Relaxed structures: R-3m KLaO2(0001) on P42/mnm MgH2(110)

8 cells of KLaO2(0001) on 5 of MgH2(110), with [1-100] along [1-10]; the film is strained by +0.9% and −1.5% in the plane and +0.3% along its normal. The learned potential PET-MAD placed the film on the substrate, for up to three pairs of terminations. DFT then relaxed up to 6 Å on each side of the interface, with the rest of the substrate held and the rest of the film rigid, and the same atoms of each slab alone.

The interface (120 H, 24 K, 24 La, 60 Mg and 48 O atoms), relaxed in r2SCAN+rVV10:
276
Lattice="0 6.3181 0 -14.9384 0 0 0 0 53.76" pbc="T T F"
H -14.927 6.309 7.402
H -11.939 6.309 7.402
H -8.951 6.309 7.402
H -5.964 6.309 7.402
H -2.976 6.309 7.402
Mg -13.435 6.31 8.499
Mg -10.447 6.31 8.499
Mg -7.459 6.31 8.499
Mg -4.472 6.31 8.499
Mg -1.484 6.31 8.499
H -13.441 1.965 8.634
H -10.453 1.965 8.634
H -7.466 1.965 8.634
H -4.478 1.965 8.634
H -1.49 1.965 8.634
H -13.441 4.335 8.613
H -10.454 4.335 8.613
H -7.466 4.335 8.613
H -4.478 4.335 8.613
H -1.491 4.335 8.613
Mg -14.934 3.152 8.86
Mg -11.946 3.152 8.86
Mg -8.959 3.152 8.86
Mg -5.971 3.152 8.86
Mg -2.983 3.152 8.86
H -11.95 6.309 9.916
H -8.962 6.309 9.916
H -5.975 6.309 9.916
H -2.987 6.309 9.916
H 0.001 6.309 9.916
H -11.949 3.158 10.703
H -8.962 3.158 10.703
H -5.974 3.158 10.703
H -2.986 3.158 10.703
H 0.001 3.158 10.703
Mg -14.937 6.312 11.831
Mg -11.949 6.312 11.831
Mg -8.961 6.312 11.831
Mg -5.973 6.312 11.831
Mg -2.986 6.312 11.831
H -13.444 1.239 11.899
H -10.456 1.239 11.899
H -7.468 1.239 11.899
H -4.481 1.239 11.899
H -1.493 1.239 11.899
Mg -13.445 3.153 11.938
Mg -10.457 3.153 11.938
Mg -7.469 3.153 11.938
Mg -4.482 3.153 11.938
Mg -1.494 3.153 11.938
H -13.444 5.068 11.905
H -10.456 5.068 11.905
H -7.468 5.068 11.905
H -4.481 5.068 11.905
H -1.493 5.068 11.905
H -11.951 3.159 13.115
H -8.963 3.159 13.115
H -5.975 3.159 13.115
H -2.988 3.159 13.115
H 0 3.159 13.115
H -11.951 0 13.807
H -8.963 0 13.807
H -5.975 0 13.807
H -2.988 0 13.807
H 0 0 13.807
Mg -13.445 0 15.041
Mg -10.457 0 15.041
Mg -7.469 0 15.041
Mg -4.481 0 15.041
Mg -1.494 0 15.041
H -13.445 1.926 15.041
H -10.457 1.926 15.041
H -7.469 1.926 15.041
H -4.481 1.926 15.041
H -1.494 1.926 15.041
Mg -11.951 3.159 15.041
Mg -8.963 3.159 15.041
Mg -5.975 3.159 15.041
Mg -2.988 3.159 15.041
Mg 0 3.159 15.041
H -13.445 4.392 15.041
H -10.457 4.392 15.041
H -7.469 4.392 15.041
H -4.481 4.392 15.041
H -1.494 4.392 15.041
H -11.951 0 16.274
H -8.963 0 16.274
H -5.975 0 16.274
H -2.988 0 16.274
H 0 0 16.274
H -11.951 3.159 16.967
H -8.963 3.159 16.967
H -5.975 3.159 16.967
H -2.988 3.159 16.967
H 0 3.159 16.967
Mg -11.951 0 18.2
Mg -8.963 0 18.2
Mg -5.975 0 18.2
Mg -2.988 0 18.2
Mg 0 0 18.2
H -13.445 1.233 18.2
H -10.457 1.233 18.2
H -7.469 1.233 18.2
H -4.481 1.233 18.2
H -1.494 1.233 18.2
Mg -13.445 3.159 18.2
Mg -10.457 3.159 18.2
Mg -7.469 3.159 18.2
Mg -4.481 3.159 18.2
Mg -1.494 3.159 18.2
H -13.445 5.085 18.2
H -10.457 5.085 18.2
H -7.469 5.085 18.2
H -4.481 5.085 18.2
H -1.494 5.085 18.2
H -11.951 3.159 19.433
H -8.963 3.159 19.433
H -5.975 3.159 19.433
H -2.988 3.159 19.433
H 0 3.159 19.433
H -11.951 0 20.126
H -8.963 0 20.126
H -5.975 0 20.126
H -2.988 0 20.126
H 0 0 20.126
Mg -13.444 0 21.314
Mg -10.456 0 21.316
Mg -7.469 0 21.318
Mg -4.482 0 21.316
Mg -1.494 0 21.314
H -13.443 1.916 21.357
H -10.454 1.917 21.363
H -7.469 1.917 21.366
H -4.484 1.917 21.363
H -1.495 1.917 21.357
Mg -11.95 3.16 21.397
Mg -8.962 3.16 21.403
Mg -5.976 3.16 21.403
Mg -2.988 3.16 21.397
Mg 0 3.16 21.394
H -13.443 4.403 21.353
H -10.454 4.402 21.358
H -7.469 4.402 21.362
H -4.484 4.402 21.359
H -1.495 4.403 21.352
H -11.949 6.317 22.571
H -8.962 6.317 22.577
H -5.976 6.316 22.577
H -2.989 6.317 22.571
H 0 6.317 22.567
H -11.944 3.161 23.318
H -8.959 3.161 23.333
H -5.979 3.161 23.333
H -2.993 3.161 23.317
H 0.001 3.162 23.308
Mg -11.951 0.002 24.43
Mg -8.963 0.001 24.439
Mg -5.973 0 24.439
Mg -2.985 0.002 24.43
Mg 0.001 0.003 24.424
H -13.444 1.194 24.63
H -10.456 1.193 24.644
H -4.481 1.193 24.644
H -1.493 1.194 24.63
H -13.444 5.129 24.642
H -1.492 5.129 24.641
H -7.468 1.192 24.653
Mg -13.441 3.161 24.669
Mg -10.452 3.159 24.686
Mg -7.468 3.159 24.698
Mg -4.485 3.16 24.686
Mg -1.495 3.161 24.668
H -10.457 5.128 24.656
H -7.468 5.127 24.664
H -4.479 5.128 24.655
H -11.955 3.153 25.798
H -8.965 3.154 25.842
H -5.971 3.154 25.841
H -2.982 3.153 25.797
H 0.001 3.153 25.771
K -14.919 3.232 28.41
K -11.156 3.225 28.395
K -7.453 3.223 28.382
K -3.744 3.224 28.395
O -13.046 4.326 29.928
O -9.312 4.327 29.932
O -5.589 4.327 29.931
O -1.854 4.325 29.928
O -14.919 1.384 30.146
O -11.181 1.387 30.144
O -7.45 1.39 30.141
O -3.718 1.387 30.144
La -14.919 5.52 31.084
La -11.184 5.52 31.081
La -7.45 5.52 31.079
La -3.716 5.52 31.081
La -13.05 2.342 31.341
La -9.315 2.342 31.346
La -5.585 2.342 31.345
La -1.85 2.341 31.341
O -13.052 0.161 32.371
O -9.317 0.163 32.373
O -5.583 0.163 32.373
O -1.848 0.161 32.371
O -14.919 3.457 32.469
O -11.184 3.457 32.471
O -7.45 3.457 32.474
O -3.716 3.457 32.471
K -14.92 1.295 34.304
K -11.185 1.295 34.304
K -7.451 1.295 34.304
K -3.716 1.295 34.304
K -13.053 4.454 34.304
K -9.318 4.454 34.304
K -5.583 4.454 34.304
K -1.849 4.454 34.304
O -13.053 2.351 36.19
O -9.318 2.351 36.19
O -5.583 2.351 36.19
O -1.849 2.351 36.19
O -14.92 5.51 36.19
O -11.185 5.51 36.19
O -7.451 5.51 36.19
O -3.716 5.51 36.19
La -13.053 0.242 37.396
La -9.318 0.242 37.396
La -5.583 0.242 37.396
La -1.849 0.242 37.396
La -14.92 3.401 37.396
La -11.185 3.401 37.396
La -7.451 3.401 37.396
La -3.716 3.401 37.396
O -14.92 1.292 38.601
O -11.185 1.292 38.601
O -7.451 1.292 38.601
O -3.716 1.292 38.601
O -13.053 4.451 38.601
O -9.318 4.451 38.601
O -5.583 4.451 38.601
O -1.849 4.451 38.601
K -13.053 2.348 40.488
K -9.318 2.348 40.488
K -5.583 2.348 40.488
K -1.849 2.348 40.488
K -14.92 5.507 40.488
K -11.185 5.507 40.488
K -7.451 5.507 40.488
K -3.716 5.507 40.488
O -14.925 3.348 42.315
O -11.19 3.348 42.315
O -7.455 3.348 42.315
O -3.721 3.348 42.315
O -13.055 0.309 42.398
O -9.32 0.309 42.398
O -5.586 0.309 42.398
O -1.851 0.309 42.398
La -13.059 4.461 43.459
La -9.325 4.461 43.459
La -5.59 4.461 43.459
La -1.856 4.461 43.459
La -14.927 1.283 43.696
La -11.192 1.283 43.696
La -7.457 1.283 43.696
La -3.723 1.283 43.696
O -14.924 5.425 44.647
O -11.189 5.425 44.647
O -7.455 5.425 44.647
O -3.72 5.425 44.647
O -13.056 2.457 44.842
O -9.322 2.457 44.842
O -5.587 2.457 44.842
O -1.853 2.457 44.842
K -14.921 3.564 46.412
K -11.187 3.564 46.412
K -7.452 3.564 46.412
K -3.717 3.564 46.412

The strained slab of R-3m KLaO2(0001) alone (24 K, 24 La and 48 O atoms), relaxed in r2SCAN+rVV10:
96
Lattice="0 6.3181 0 -14.9384 0 0 0 0 32" pbc="T T F"
K -14.919 3.206 7.019
K -11.185 3.205 7.019
K -7.45 3.206 7.019
K -3.716 3.206 7.018
O -13.052 4.297 8.509
O -9.318 4.297 8.509
O -5.583 4.297 8.509
O -1.848 4.297 8.509
O -14.919 1.375 8.748
O -11.185 1.375 8.748
O -7.451 1.375 8.748
O -3.716 1.376 8.747
La -14.92 5.505 9.684
La -11.186 5.505 9.683
La -7.451 5.505 9.683
La -3.716 5.505 9.683
La -13.053 2.327 9.954
La -9.318 2.327 9.954
La -5.583 2.327 9.953
La -1.849 2.327 9.953
O -13.053 0.139 10.969
O -9.318 0.139 10.969
O -5.583 0.139 10.969
O -1.849 0.139 10.969
O -14.92 3.449 11.075
O -11.185 3.449 11.075
O -7.45 3.45 11.075
O -3.716 3.449 11.074
K -14.921 1.28 12.909
K -11.187 1.28 12.909
K -7.452 1.28 12.909
K -3.717 1.28 12.909
K -13.054 4.44 12.909
K -9.319 4.44 12.909
K -5.585 4.44 12.909
K -1.85 4.44 12.909
O -13.054 2.337 14.796
O -9.319 2.337 14.796
O -5.585 2.337 14.796
O -1.85 2.337 14.796
O -14.921 5.496 14.796
O -11.187 5.496 14.796
O -7.452 5.496 14.796
O -3.717 5.496 14.796
La -13.054 0.228 16.001
La -9.319 0.228 16.001
La -5.585 0.228 16.001
La -1.85 0.228 16.001
La -14.921 3.387 16.001
La -11.187 3.387 16.001
La -7.452 3.387 16.001
La -3.717 3.387 16.001
O -14.921 1.277 17.207
O -11.187 1.277 17.207
O -7.452 1.277 17.207
O -3.717 1.277 17.207
O -13.054 4.436 17.207
O -9.319 4.436 17.207
O -5.585 4.436 17.207
O -1.85 4.436 17.207
K -13.054 2.334 19.093
K -9.319 2.334 19.093
K -5.585 2.334 19.093
K -1.85 2.334 19.093
K -14.921 5.492 19.093
K -11.187 5.492 19.093
K -7.452 5.492 19.093
K -3.717 5.492 19.093
O -14.926 3.333 20.92
O -11.191 3.333 20.92
O -7.457 3.333 20.92
O -3.722 3.333 20.92
O -13.056 0.294 21.003
O -9.322 0.294 21.003
O -5.587 0.294 21.003
O -1.853 0.294 21.003
La -13.061 4.446 22.064
La -9.326 4.446 22.064
La -5.592 4.446 22.064
La -1.857 4.446 22.064
La -14.928 1.269 22.301
La -11.193 1.269 22.301
La -7.459 1.269 22.301
La -3.724 1.269 22.301
O -14.925 5.41 23.252
O -11.191 5.41 23.252
O -7.456 5.41 23.252
O -3.721 5.41 23.252
O -13.058 2.442 23.448
O -9.323 2.442 23.448
O -5.589 2.442 23.448
O -1.854 2.442 23.448
K -14.923 3.549 25.017
K -11.188 3.549 25.017
K -7.453 3.549 25.017
K -3.719 3.549 25.017
